Relaxed structures: P-31m Ta2N(0001) on P63/m LaBr3(10-10)

3 cells of Ta2N(0001) on 2 of LaBr3(10-10), with [01-10] along [0001]; the film is strained by +0.7% and −1.2% in the plane and +0.5% along its normal. The learned potential PET-MAD placed the film on the substrate, for up to three pairs of terminations. DFT then relaxed up to 6 Å on each side of the interface, with the rest of the substrate held and the rest of the film rigid, and the same atoms of each slab alone.

The interface (36 Br, 12 La, 27 N and 54 Ta atoms), relaxed in r2SCAN+rVV10:
129
Lattice="-9.0303 0 0 -4.5152 -7.973 0 0 0 48" pbc="T T F"
Br -7.9 -3.038 6.593
Br -3.385 -3.038 6.593
Br -12.415 -6.148 8.06
Br -7.9 -6.148 8.06
La -10.155 -3.969 8.374
La -5.64 -3.969 8.374
Br -5.64 -0.893 8.669
Br -1.125 -0.893 8.669
Br -7.902 -3.158 10.33
Br -3.386 -3.158 10.33
La -7.902 -0.027 10.609
La -3.387 -0.027 10.609
Br -10.161 -5.908 10.849
Br -5.645 -5.908 10.849
Br -5.644 -1.261 12.317
Br -1.129 -1.261 12.317
Br -12.417 -6.712 13.508
Br -7.902 -6.712 13.508
Br -7.902 -2.108 14.975
Br -3.386 -2.108 14.975
La -5.644 0 15.214
La -1.129 0 15.214
Br -10.159 -4.833 15.57
Br -5.644 -4.833 15.57
Br -12.417 -7.126 17.159
Br -7.902 -7.126 17.159
La -7.902 -3.987 17.515
La -3.386 -3.987 17.515
Br -5.644 -1.878 17.755
Br -1.129 -1.878 17.755
Br -10.159 -5.248 19.222
Br -5.644 -5.248 19.222
Br -7.902 -2.725 20.413
Br -3.386 -2.725 20.413
Br -12.47 -6.168 21.858
Br -7.848 -6.238 21.928
La -5.615 -4.046 22.034
La -10.193 -4.14 22.11
Br -5.743 -0.998 22.769
Br -0.999 -1.05 22.849
Br -3.41 -3.41 23.898
Br -7.838 -3.6 24.213
La -7.9 -7.794 24.618
Br -10.347 -6.099 24.884
La -7.838 -0.597 25.096
Br -5.395 -6.243 25.207
Br -5.085 -1.893 26.139
Br -1.653 -1.947 26.173
N -7.925 -7.242 26.993
N -3.367 -4.614 27.227
N -7.88 -1.897 27.176
Ta -6.42 -6.344 28.096
Ta -12.383 -6.299 28.234
Ta -9.334 -6.337 28.174
Ta -10.91 -3.722 28.167
Ta -4.832 -3.704 28.247
Ta -7.816 -3.64 28.23
Ta -3.329 -1 28.153
Ta -9.359 -1.016 28.293
Ta -6.435 -0.98 28.294
N -4.891 -7.182 29.443
N -9.363 -4.54 29.423
N -4.835 -1.88 29.422
Ta -10.883 -5.416 30.611
Ta -7.868 -5.425 30.611
Ta -4.873 -5.418 30.607
Ta -9.368 -2.762 30.599
Ta -6.375 -2.754 30.615
Ta -3.345 -2.769 30.607
Ta -4.853 -0.092 30.61
Ta -1.872 -0.096 30.613
Ta -7.88 -0.084 30.656
N -10.87 -7.182 31.873
N -7.882 -7.183 31.867
N -6.365 -4.526 31.871
N -3.363 -4.532 31.86
N -7.88 -1.875 31.864
N -1.845 -1.867 31.864
Ta -12.388 -6.295 33.117
Ta -9.378 -6.291 33.124
Ta -6.367 -6.295 33.114
Ta -10.882 -3.637 33.114
Ta -7.873 -3.637 33.117
Ta -4.863 -3.633 33.124
Ta -9.378 -0.975 33.124
Ta -6.367 -0.98 33.114
Ta -3.358 -0.979 33.117
N -4.863 -7.18 34.337
N -9.378 -4.522 34.337
N -4.863 -1.864 34.337
Ta -4.863 -5.409 35.549
Ta -9.379 -2.751 35.549
Ta -4.863 -0.094 35.549
Ta -10.886 -5.406 35.559
Ta -7.874 -5.407 35.56
Ta -6.371 -2.748 35.559
Ta -3.359 -2.749 35.56
Ta -7.874 -0.091 35.56
Ta -1.855 -0.09 35.559
N -10.875 -7.175 36.807
N -7.881 -7.172 36.811
N -6.36 -4.518 36.807
N -3.366 -4.515 36.811
N -7.881 -1.857 36.811
N -1.845 -1.86 36.807
Ta -12.382 -6.288 38.049
Ta -7.867 -3.63 38.049
Ta -3.352 -0.973 38.049
Ta -9.383 -6.288 38.07
Ta -6.373 -6.286 38.057
Ta -10.888 -3.628 38.057
Ta -4.867 -3.63 38.07
Ta -9.383 -0.973 38.07
Ta -6.373 -0.971 38.057
N -4.861 -7.166 39.237
N -9.377 -4.508 39.237
N -4.861 -1.851 39.237
Ta -4.863 -5.345 40.432
Ta -9.378 -2.688 40.432
Ta -4.863 -0.03 40.432
Ta -10.902 -5.424 40.474
Ta -7.827 -5.378 40.462
Ta -6.386 -2.766 40.474
Ta -3.312 -2.72 40.462
Ta -7.827 -0.062 40.462
Ta -1.871 -0.108 40.474
N -10.864 -7.151 41.423
N -6.349 -4.493 41.423
N -1.833 -1.835 41.423

The strained slab of P-31m Ta2N(0001) alone (27 N and 54 Ta atoms), relaxed in r2SCAN+rVV10:
81
Lattice="-9.0303 0 0 -4.5152 -7.973 0 0 0 28" pbc="T T F"
N -7.88 -7.242 6.897
N -3.365 -4.584 6.897
N -7.88 -1.926 6.897
Ta -9.354 -6.374 7.899
Ta -12.367 -6.298 7.866
Ta -6.419 -6.329 7.897
Ta -10.934 -3.672 7.897
Ta -4.839 -3.716 7.899
Ta -7.852 -3.64 7.866
Ta -9.354 -1.058 7.899
Ta -6.419 -1.014 7.898
Ta -3.337 -0.983 7.867
N -4.857 -7.216 9.108
N -9.372 -4.558 9.108
N -4.857 -1.901 9.108
Ta -10.884 -5.439 10.279
Ta -7.869 -5.445 10.28
Ta -4.852 -5.445 10.273
Ta -9.367 -2.787 10.274
Ta -6.369 -2.781 10.28
Ta -3.354 -2.787 10.28
Ta -7.869 -0.129 10.28
Ta -4.852 -0.129 10.273
Ta -1.854 -0.123 10.279
N -10.872 -7.211 11.534
N -7.874 -7.211 11.527
N -6.357 -4.553 11.534
N -3.359 -4.553 11.527
N -7.874 -1.895 11.527
N -1.842 -1.896 11.534
Ta -12.382 -6.322 12.781
Ta -9.372 -6.318 12.789
Ta -6.361 -6.322 12.778
Ta -10.876 -3.664 12.778
Ta -7.867 -3.664 12.781
Ta -4.857 -3.66 12.789
Ta -9.372 -1.002 12.789
Ta -6.361 -1.007 12.778
Ta -3.352 -1.006 12.781
N -4.856 -7.207 14.001
N -9.372 -4.549 14.001
N -4.856 -1.891 14.001
Ta -10.88 -5.433 15.223
Ta -7.868 -5.434 15.224
Ta -4.857 -5.436 15.214
Ta -9.372 -2.778 15.214
Ta -6.364 -2.775 15.223
Ta -3.352 -2.776 15.224
Ta -7.867 -0.118 15.224
Ta -4.857 -0.121 15.214
Ta -1.849 -0.117 15.223
N -10.869 -7.202 16.472
N -7.875 -7.199 16.475
N -6.354 -4.545 16.472
N -3.36 -4.542 16.475
N -7.875 -1.884 16.475
N -1.839 -1.887 16.472
Ta -12.376 -6.315 17.713
Ta -9.376 -6.315 17.734
Ta -6.367 -6.313 17.721
Ta -10.882 -3.655 17.721
Ta -7.861 -3.657 17.713
Ta -4.861 -3.657 17.734
Ta -9.376 -1 17.734
Ta -6.367 -0.998 17.721
Ta -3.346 -1 17.713
N -4.855 -7.193 18.902
N -9.37 -4.535 18.902
N -4.855 -1.877 18.902
Ta -10.895 -5.451 20.139
Ta -7.821 -5.405 20.127
Ta -4.857 -5.372 20.096
Ta -6.38 -2.793 20.139
Ta -9.372 -2.715 20.096
Ta -3.305 -2.747 20.127
Ta -7.821 -0.089 20.127
Ta -4.857 -0.057 20.096
Ta -1.865 -0.135 20.139
N -10.857 -7.178 21.088
N -6.342 -4.52 21.088
N -1.827 -1.862 21.088

The interface (36 Br, 12 La, 27 N and 54 Ta atoms), relaxed in r2SCAN+rVV10:
129
Lattice="-9.0303 0 0 -4.5152 -7.973 0 0 0 48" pbc="T T F"
Br -7.9 -3.038 6.718
Br -3.385 -3.038 6.718
Br -12.415 -6.148 8.185
Br -7.9 -6.148 8.185
La -10.155 -3.969 8.499
La -5.64 -3.969 8.499
Br -5.64 -0.893 8.794
Br -1.125 -0.893 8.794
Br -7.902 -3.158 10.456
Br -3.386 -3.158 10.456
La -7.902 -0.027 10.734
La -3.387 -0.027 10.734
Br -10.161 -5.908 10.974
Br -5.645 -5.908 10.974
Br -5.644 -1.261 12.442
Br -1.129 -1.261 12.442
Br -12.417 -6.712 13.633
Br -7.902 -6.712 13.633
Br -7.902 -2.108 15.1
Br -3.386 -2.108 15.1
La -5.644 0 15.339
La -1.129 0 15.339
Br -10.159 -4.833 15.695
Br -5.644 -4.833 15.695
Br -12.417 -7.126 17.284
Br -7.902 -7.126 17.284
La -7.902 -3.987 17.641
La -3.386 -3.987 17.641
Br -5.644 -1.878 17.88
Br -1.129 -1.878 17.88
Br -10.159 -5.248 19.347
Br -5.644 -5.248 19.347
Br -7.902 -2.725 20.538
Br -3.386 -2.725 20.538
La -5.649 -3.989 22.142
Br -12.471 -6.186 22.162
Br -7.824 -6.188 22.168
La -10.149 -4.106 22.246
Br -5.633 -0.911 22.777
Br -1.092 -1.007 22.968
Br -3.462 -3.405 24.092
Br -7.829 -3.393 24.155
La -7.85 -0.182 24.95
La -3.359 -0.241 24.89
Br -10.102 -6.15 25.131
Br -5.638 -6.133 25.546
Br -5.595 -2.01 26.134
Br -10.26 -2.83 26.301
Ta -10.098 -6.384 27.952
Ta -7.152 -6.501 28.126
Ta -4.13 -6.365 28.105
Ta -2.764 -3.831 28.25
Ta -8.624 -3.718 28.243
Ta -5.566 -3.684 28.165
Ta -7.085 -1.072 28.157
Ta -4.124 -0.98 28.15
Ta -0.969 -0.974 28.18
N -11.591 -7.238 29.293
N -2.592 -1.945 29.317
N -7.085 -4.622 29.35
Ta -11.59 -5.497 30.507
Ta -5.582 -5.495 30.539
Ta -10.104 -2.82 30.537
Ta -8.583 -0.159 30.546
Ta -5.581 -0.163 30.528
Ta -8.583 -5.494 30.566
Ta -7.088 -2.842 30.571
Ta -4.078 -2.827 30.569
Ta -2.564 -0.188 30.556
N -8.592 -7.269 31.794
N -5.58 -7.259 31.793
N -10.107 -4.604 31.787
N -4.065 -4.612 31.785
N -8.59 -1.935 31.792
N -5.594 -1.926 31.799
Ta -10.093 -6.373 33.042
Ta -7.084 -6.369 33.044
Ta -4.073 -6.369 33.039
Ta -8.592 -3.721 33.033
Ta -5.574 -3.715 33.039
Ta -2.565 -3.714 33.043
Ta -4.082 -1.056 33.047
Ta -1.061 -1.058 33.04
Ta -7.095 -1.056 33.058
N -11.601 -7.252 34.251
N -7.086 -4.595 34.251
N -2.571 -1.937 34.251
Ta -11.602 -5.481 35.464
Ta -8.594 -5.478 35.474
Ta -5.582 -5.479 35.475
Ta -10.098 -2.821 35.475
Ta -7.087 -2.824 35.464
Ta -4.079 -2.82 35.474
Ta -8.594 -0.163 35.474
Ta -5.582 -0.164 35.475
Ta -2.572 -0.166 35.464
N -8.586 -7.245 36.729
N -5.59 -7.247 36.729
N -10.105 -4.589 36.729
N -4.071 -4.588 36.729
N -8.586 -1.93 36.729
N -5.59 -1.931 36.729
Ta -10.095 -6.358 37.968
Ta -7.088 -6.361 37.981
Ta -4.078 -6.361 37.964
Ta -8.593 -3.703 37.964
Ta -5.58 -3.7 37.968
Ta -2.573 -3.703 37.981
Ta -7.088 -1.045 37.981
Ta -4.078 -1.045 37.964
Ta -1.065 -1.043 37.968
N -11.598 -7.24 39.158
N -7.083 -4.583 39.158
N -2.568 -1.925 39.158
Ta -8.619 -5.477 40.405
Ta -5.549 -5.48 40.41
Ta -11.603 -5.418 40.376
Ta -10.064 -2.823 40.41
Ta -7.088 -2.76 40.376
Ta -4.104 -2.819 40.405
Ta -8.619 -0.161 40.405
Ta -5.549 -0.165 40.41
Ta -2.573 -0.102 40.376
N -8.591 -7.216 41.351
N -5.583 -7.223 41.351
N -10.098 -4.565 41.351
N -4.075 -4.558 41.351
N -8.591 -1.9 41.351
N -5.583 -1.908 41.351

The strained slab of P-31m Ta2N(0001) alone (27 N and 54 Ta atoms), relaxed in r2SCAN+rVV10:
81
Lattice="-9.0303 0 0 -4.5152 -7.973 0 0 0 26.88" pbc="T T F"
Ta -9.956 -6.502 6.849
Ta -4.077 -6.52 6.849
Ta -7.02 -6.626 6.877
Ta -2.506 -3.968 6.877
Ta -8.593 -3.862 6.852
Ta -5.441 -3.844 6.851
Ta -7.021 -1.31 6.875
Ta -4.079 -1.203 6.852
Ta -0.925 -1.185 6.851
N -11.546 -7.424 7.994
N -7.031 -4.766 7.995
N -2.516 -2.109 7.994
Ta -11.552 -5.667 9.228
Ta -8.533 -5.643 9.238
Ta -5.545 -5.639 9.239
Ta -10.06 -2.982 9.238
Ta -7.037 -3.01 9.23
Ta -4.017 -2.985 9.238
Ta -2.522 -0.352 9.23
Ta -8.533 -0.328 9.237
Ta -5.545 -0.324 9.237
N -8.532 -7.42 10.473
N -5.537 -7.42 10.472
N -10.053 -4.762 10.472
N -4.016 -4.762 10.473
N -8.531 -2.104 10.473
N -5.538 -2.104 10.472
Ta -10.04 -6.532 11.715
Ta -7.033 -6.534 11.737
Ta -4.02 -6.537 11.72
Ta -8.535 -3.879 11.72
Ta -5.525 -3.874 11.715
Ta -2.518 -3.876 11.737
Ta -7.033 -1.218 11.737
Ta -4.02 -1.221 11.72
Ta -1.009 -1.216 11.715
N -11.547 -7.406 12.937
N -7.032 -4.749 12.937
N -2.517 -2.091 12.937
Ta -11.548 -5.636 14.15
Ta -8.54 -5.632 14.159
Ta -5.528 -5.633 14.161
Ta -10.043 -2.976 14.161
Ta -7.033 -2.978 14.15
Ta -4.025 -2.974 14.159
Ta -8.54 -0.317 14.159
Ta -5.528 -0.318 14.161
Ta -2.518 -0.32 14.15
N -8.531 -7.4 15.415
N -5.535 -7.401 15.415
N -10.051 -4.743 15.415
N -4.016 -4.742 15.415
N -8.531 -2.084 15.415
N -5.535 -2.085 15.415
Ta -10.04 -6.512 16.654
Ta -7.034 -6.515 16.667
Ta -4.023 -6.515 16.65
Ta -8.539 -3.857 16.65
Ta -5.525 -3.855 16.654
Ta -2.518 -3.857 16.667
Ta -7.034 -1.199 16.667
Ta -4.023 -1.2 16.65
Ta -1.01 -1.197 16.654
N -11.544 -7.394 17.844
N -7.029 -4.737 17.844
N -2.514 -2.079 17.844
Ta -11.549 -5.572 19.062
Ta -8.565 -5.631 19.091
Ta -5.495 -5.635 19.096
Ta -10.01 -2.977 19.096
Ta -4.05 -2.973 19.091
Ta -7.033 -2.914 19.062
Ta -8.565 -0.315 19.091
Ta -5.495 -0.319 19.096
Ta -2.518 -0.257 19.062
N -8.536 -7.37 20.037
N -5.529 -7.377 20.037
N -10.044 -4.72 20.037
N -4.021 -4.712 20.037
N -8.536 -2.055 20.037
N -5.529 -2.062 20.037

The interface (36 Br, 12 La, 27 N and 54 Ta atoms), relaxed in r2SCAN+rVV10:
129
Lattice="-9.0303 0 0 -4.5152 -7.973 0 0 0 48" pbc="T T F"
Br -7.9 -3.038 7.095
Br -3.385 -3.038 7.095
Br -12.415 -6.148 8.562
Br -7.9 -6.148 8.562
La -10.155 -3.969 8.877
La -5.64 -3.969 8.877
Br -5.64 -0.893 9.171
Br -1.125 -0.893 9.171
Br -7.902 -3.158 10.833
Br -3.386 -3.158 10.833
La -7.902 -0.027 11.111
La -3.387 -0.027 11.111
Br -10.161 -5.908 11.351
Br -5.645 -5.908 11.351
Br -5.644 -1.261 12.819
Br -1.129 -1.261 12.819
Br -12.417 -6.712 14.01
Br -7.902 -6.712 14.01
Br -7.902 -2.108 15.477
Br -3.386 -2.108 15.477
La -5.644 0 15.716
La -1.129 0 15.716
Br -10.159 -4.833 16.072
Br -5.644 -4.833 16.072
Br -12.417 -7.126 17.662
Br -7.902 -7.126 17.662
La -7.902 -3.987 18.018
La -3.386 -3.987 18.018
Br -5.644 -1.878 18.257
Br -1.129 -1.878 18.257
Br -10.159 -5.248 19.724
Br -5.644 -5.248 19.724
Br -7.902 -2.725 20.915
Br -3.386 -2.725 20.915
Br -12.273 -6.151 22.458
Br -8.047 -6.151 22.459
La -5.644 -4.096 22.577
La -10.159 -3.96 22.56
Br -1.128 -0.932 23.092
Br -5.644 -0.96 23.421
Br -7.983 -3.245 24.53
Br -3.305 -3.245 24.528
Br -5.645 -6.13 24.859
La -7.854 -0.036 25.307
La -3.437 -0.037 25.309
Br -10.162 -5.986 25.616
Br -1.13 -1.366 26.571
Br -5.643 -3.683 26.728
N -7.138 -1.077 27.632
N -4.152 -1.076 27.629
N -7.197 -6.521 27.686
N -4.093 -6.523 27.688
N -8.663 -3.841 27.814
N -2.625 -3.839 27.815
Ta -5.645 -5.674 28.65
Ta -11.676 -5.583 28.736
Ta -8.639 -5.582 28.737
Ta -7.22 -2.873 28.668
Ta -4.066 -2.87 28.672
Ta -5.645 -0.278 28.741
Ta -10.159 -2.982 28.832
Ta -8.622 -0.253 28.804
Ta -2.665 -0.256 28.802
N -5.647 -3.805 29.875
N -10.161 -6.467 30.018
N -1.13 -1.147 30.032
Ta -7.155 -4.689 31.113
Ta -4.139 -4.688 31.111
Ta -5.647 -2.024 31.11
Ta -11.676 -7.35 31.179
Ta -8.652 -7.349 31.182
Ta -5.647 -7.327 31.173
Ta -10.16 -4.693 31.18
Ta -8.647 -2.038 31.197
Ta -2.648 -2.038 31.194
N -7.14 -6.44 32.419
N -4.147 -6.439 32.419
N -8.645 -3.805 32.422
N -2.641 -3.806 32.419
N -7.129 -1.147 32.421
N -4.156 -1.145 32.422
Ta -11.66 -5.566 33.673
Ta -8.651 -5.565 33.676
Ta -5.641 -5.561 33.684
Ta -10.156 -2.904 33.684
Ta -7.145 -2.908 33.673
Ta -4.136 -2.908 33.676
Ta -2.63 -0.25 33.673
Ta -8.651 -0.25 33.676
Ta -5.641 -0.246 33.684
N -10.156 -6.45 34.896
N -5.64 -3.793 34.896
N -1.125 -1.135 34.896
Ta -11.663 -7.334 36.118
Ta -8.652 -7.335 36.12
Ta -5.641 -7.338 36.109
Ta -10.156 -4.68 36.109
Ta -7.148 -4.676 36.118
Ta -4.136 -4.677 36.12
Ta -8.652 -2.02 36.12
Ta -5.641 -2.022 36.109
Ta -2.633 -2.019 36.118
N -7.139 -6.445 37.366
N -4.144 -6.445 37.366
N -8.66 -3.787 37.366
N -2.623 -3.787 37.366
N -7.139 -1.129 37.366
N -4.144 -1.129 37.366
Ta -11.656 -5.566 38.599
Ta -8.655 -5.563 38.6
Ta -5.643 -5.551 38.62
Ta -10.158 -2.894 38.62
Ta -7.141 -2.909 38.599
Ta -4.139 -2.905 38.6
Ta -2.626 -0.251 38.599
Ta -8.655 -0.248 38.6
Ta -5.643 -0.236 38.62
N -10.152 -6.432 39.811
N -5.636 -3.775 39.811
N -1.121 -1.117 39.811
Ta -5.632 -7.243 40.945
Ta -10.147 -4.585 40.945
Ta -5.632 -1.928 40.945
Ta -11.69 -7.318 40.995
Ta -8.591 -7.321 40.984
Ta -7.175 -4.661 40.995
Ta -4.076 -4.664 40.984
Ta -8.591 -2.006 40.984
Ta -2.659 -2.003 40.995

The strained slab of P-31m Ta2N(0001) alone (27 N and 54 Ta atoms), relaxed in r2SCAN+rVV10:
81
Lattice="-9.0303 0 0 -4.5152 -7.973 0 0 0 26.88" pbc="T T F"
N -7.15 -6.445 6.839
N -4.144 -6.447 6.839
N -8.659 -3.79 6.839
N -2.635 -3.788 6.839
N -7.15 -1.13 6.839
N -4.144 -1.132 6.839
Ta -5.647 -5.59 7.778
Ta -11.701 -5.526 7.757
Ta -8.625 -5.527 7.758
Ta -10.162 -2.933 7.778
Ta -7.186 -2.868 7.757
Ta -4.11 -2.869 7.758
Ta -5.647 -0.275 7.778
Ta -8.625 -0.211 7.758
Ta -2.671 -0.211 7.757
N -10.167 -6.426 9.027
N -5.652 -3.768 9.027
N -1.136 -1.11 9.027
Ta -11.686 -7.317 10.202
Ta -8.653 -7.315 10.206
Ta -5.653 -7.304 10.198
Ta -7.17 -4.659 10.202
Ta -4.138 -4.657 10.206
Ta -10.168 -4.646 10.198
Ta -8.653 -2 10.206
Ta -5.653 -1.988 10.198
Ta -2.655 -2.001 10.202
N -7.147 -6.419 11.465
N -4.15 -6.418 11.466
N -8.665 -3.76 11.466
N -2.632 -3.761 11.465
N -7.147 -1.103 11.465
N -4.15 -1.102 11.466
Ta -11.665 -5.529 12.718
Ta -8.656 -5.529 12.721
Ta -5.646 -5.525 12.729
Ta -10.161 -2.867 12.729
Ta -7.15 -2.872 12.718
Ta -4.141 -2.871 12.721
Ta -8.656 -0.213 12.721
Ta -5.646 -0.209 12.729
Ta -2.635 -0.214 12.718
N -10.161 -6.414 13.941
N -5.645 -3.756 13.941
N -1.13 -1.099 13.941
Ta -11.668 -7.297 15.163
Ta -8.656 -7.298 15.165
Ta -5.646 -7.301 15.154
Ta -10.161 -4.643 15.154
Ta -7.153 -4.64 15.163
Ta -4.141 -4.641 15.165
Ta -8.656 -1.983 15.165
Ta -5.646 -1.986 15.154
Ta -2.638 -1.982 15.163
N -7.144 -6.408 16.411
N -4.149 -6.408 16.411
N -8.665 -3.75 16.411
N -2.628 -3.75 16.411
N -7.144 -1.093 16.411
N -4.149 -1.093 16.411
Ta -11.661 -5.53 17.644
Ta -8.659 -5.526 17.645
Ta -7.146 -2.872 17.644
Ta -4.144 -2.869 17.645
Ta -8.659 -0.211 17.645
Ta -2.631 -0.214 17.644
Ta -5.648 -5.515 17.666
Ta -10.163 -2.857 17.666
Ta -5.648 -0.199 17.666
N -10.156 -6.396 18.856
N -5.641 -3.738 18.856
N -1.126 -1.08 18.856
Ta -11.695 -7.282 20.04
Ta -8.597 -7.285 20.029
Ta -5.637 -7.206 19.99
Ta -7.179 -4.624 20.04
Ta -4.081 -4.627 20.029
Ta -10.152 -4.549 19.99
Ta -8.597 -1.969 20.029
Ta -2.664 -1.966 20.04
Ta -5.637 -1.891 19.99
